Relaxed structures: Im-3m Na(100) on I41/amd WB(001)

5 cells of Na(100) on 9 of WB(001), with [012] along [010]; the film is strained by +0.2% and +0.2% in the plane and +0.2% along its normal. The learned potential PET-MAD placed the film on the substrate, for up to three pairs of terminations. DFT then relaxed up to 6 Å on each side of the interface, with the rest of the substrate held and the rest of the film rigid, and the same atoms of each slab alone.

The interface (B54Na30W54), relaxed in r2SCAN+rVV10:
138
Lattice="9.3701 0 0 0 9.3701 0 0 0 38.4" pbc="T T F"
B 1.561 3.122 7.408
B 4.684 3.122 7.408
B 7.808 3.122 7.408
B 1.561 6.245 7.408
B 4.684 6.245 7.408
B 7.808 6.245 7.408
B 1.561 9.369 7.408
B 4.684 9.369 7.408
B 7.808 9.369 7.408
W -0.001 1.559 7.894
W 3.123 1.559 7.894
W 6.246 1.559 7.894
W -0.001 4.683 7.894
W 3.123 4.683 7.894
W 6.246 4.683 7.894
W -0.001 7.806 7.894
W 3.123 7.806 7.894
W 6.246 7.806 7.894
W 1.561 3.121 9.713
W 4.684 3.121 9.713
W 7.807 3.121 9.713
W 1.561 6.244 9.713
W 4.684 6.244 9.713
W 7.807 6.244 9.713
W 1.561 9.367 9.713
W 4.684 9.367 9.713
W 7.807 9.367 9.713
B 3.121 1.56 10.346
B 6.245 1.56 10.346
B 9.368 1.56 10.346
B 3.121 4.683 10.346
B 6.245 4.683 10.346
B 9.368 4.683 10.346
B 3.121 7.807 10.346
B 6.245 7.807 10.346
B 9.368 7.807 10.346
B 1.561 1.561 11.432
B 4.684 1.561 11.432
B 7.807 1.561 11.432
B 1.561 4.684 11.432
B 4.684 4.684 11.432
B 7.807 4.684 11.432
B 1.561 7.807 11.432
B 4.684 7.807 11.432
B 7.807 7.807 11.432
W 3.121 3.122 12.129
W 6.245 3.122 12.129
W 9.368 3.122 12.129
W 3.121 6.246 12.129
W 6.245 6.246 12.129
W 9.368 6.246 12.129
W 3.121 9.369 12.129
W 6.245 9.369 12.129
W 9.368 9.369 12.129
W 1.559 1.565 13.897
W 4.685 1.561 13.893
W 7.808 1.559 13.902
W 1.562 4.684 13.904
W 4.682 4.689 13.899
W 7.808 4.686 13.9
W 1.561 7.802 13.897
W 4.686 7.803 13.899
W 7.806 7.808 13.905
B 9.364 -0.001 14.598
B 0.001 3.122 14.602
B 3.118 3.122 14.598
B 6.247 3.122 14.594
B 3.124 6.245 14.605
B 6.244 6.246 14.606
B 9.369 6.245 14.604
B 3.123 9.369 14.588
B 6.251 9.369 14.6
B 0 1.56 15.676
B 3.124 1.558 15.668
B 6.244 1.561 15.672
B 3.123 4.683 15.679
B 6.247 4.681 15.666
B 9.367 4.684 15.671
B 0.002 7.806 15.668
B 3.122 7.809 15.669
B 6.245 7.807 15.679
W 1.559 0.005 16.3
W 7.808 0 16.34
W 1.561 3.122 16.333
W 4.68 3.122 16.302
W 7.811 3.112 16.317
W 1.564 6.24 16.324
W 4.683 6.246 16.333
W 7.805 6.251 16.326
W 4.688 9.367 16.301
W 6.243 4.671 18.122
W 9.362 4.689 18.136
W 0.01 7.809 18.128
W 3.127 7.818 18.141
W 0.001 1.562 18.177
W 3.123 1.556 18.153
W 6.242 1.559 18.159
W 3.119 4.684 18.181
W 6.252 7.8 18.18
B 4.673 0.004 18.563
B 4.698 3.118 18.566
B 7.803 3.135 18.609
B 7.811 6.236 18.635
B 1.546 6.251 18.635
B 1.567 9.359 18.556
B 1.566 3.116 18.681
B 4.685 6.245 18.672
B 7.812 9.369 18.706
Na 7.681 2.019 21.027
Na 3.945 3.023 21.004
Na 6.186 5.588 20.991
Na 2.909 6.558 20.956
Na 8.451 7.715 20.996
Na 5.201 9.098 21.023
Na 1.612 0.536 21.057
Na 0.731 4.221 21.081
Na 5.622 2.358 23.965
Na 7.781 5.089 24.038
Na 1.032 6.853 23.96
Na 4.22 5.299 24.067
Na 3.7 8.721 24.181
Na 7.471 8.989 24.214
Na 1.296 2.345 24.348
Na 4.138 1.299 26.764
Na 7.886 3.173 26.764
Na 2.264 5.047 26.764
Na 6.012 6.921 26.764
Na 0.389 8.795 26.764
Na 6.94 0.351 28.844
Na 1.318 2.225 28.844
Na 5.066 4.099 28.844
Na 8.814 5.973 28.844
Na 3.192 7.847 28.844
Na 4.13 1.291 30.953
Na 7.878 3.165 30.953
Na 2.256 5.039 30.953
Na 6.004 6.913 30.953
Na 0.382 8.787 30.953

The strained slab of Im-3m Na(100) alone (Na30), relaxed in r2SCAN+rVV10:
30
Lattice="9.3701 0 0 0 9.3701 0 0 0 24" pbc="T T F"
Na 7.008 0.374 6.753
Na 1.386 2.248 6.753
Na 5.134 4.122 6.753
Na 8.882 5.996 6.753
Na 3.26 7.87 6.753
Na 4.195 1.314 8.902
Na 7.943 3.188 8.902
Na 2.321 5.062 8.902
Na 6.069 6.936 8.902
Na 0.447 8.81 8.902
Na 7.006 0.375 10.97
Na 1.384 2.249 10.97
Na 5.132 4.123 10.97
Na 8.88 5.997 10.97
Na 3.258 7.871 10.97
Na 4.198 1.314 13.057
Na 7.946 3.188 13.057
Na 2.324 5.062 13.057
Na 6.072 6.936 13.057
Na 0.45 8.81 13.057
Na 7 0.367 15.138
Na 1.378 2.241 15.138
Na 5.126 4.115 15.138
Na 8.874 5.989 15.138
Na 3.252 7.863 15.138
Na 4.19 1.306 17.247
Na 7.938 3.18 17.247
Na 2.316 5.054 17.247
Na 6.064 6.928 17.247
Na 0.442 8.802 17.247
